Relaxed structures from a DFT study of gaseous Ir(NH2)3; name: triamidoiridium

They can include metastable forms and fragments. An ion may have rearranged or come apart. Learned potentials proposed many of the starting structures.

The neutral form of Ir(NH2)3 (6 H, 1 Ir and 3 N atoms, singlet), relaxed in ωB97X-D3(BJ):
10
pbc="F F F"
Ir 0 0 0
N 1.413 -0.189 -1.178
H 1.9 0.598 -1.582
H 1.765 -1.087 -1.477
N 0.319 0.096 1.818
H 0.479 0.967 2.304
H 0.349 -0.718 2.416
N -1.732 0.093 -0.64
H -2.179 0.962 -0.894
H -2.316 -0.721 -0.768

The cation of Ir(NH2)3 (6 H, 1 Ir and 3 N atoms, charge +1, doublet), relaxed in ωB97X-D3(BJ):
10
pbc="F F F"
Ir 0 0.001 0
N 1.412 -0.187 -1.171
H 1.897 0.601 -1.584
H 1.774 -1.087 -1.461
N 0.313 0.091 1.815
H 0.481 0.961 2.305
H 0.333 -0.726 2.413
N -1.725 0.096 -0.644
H -2.179 0.97 -0.882
H -2.306 -0.72 -0.792

The anion of Ir(NH2)3 (6 H, 1 Ir and 3 N atoms, charge -1, doublet), relaxed in ωB97X-D3(BJ):
10
pbc="F F F"
Ir 0.048 -0.004 0.33
N 1.292 -0.225 -1.175
H 1.368 0.594 -1.773
H 1.087 -1.026 -1.768
N 0.3 -0.023 2.258
H 0.244 -0.848 2.84
H 0.5 0.792 2.823
N -1.552 0.238 -0.783
H -1.52 1.064 -1.376
H -1.766 -0.561 -1.376
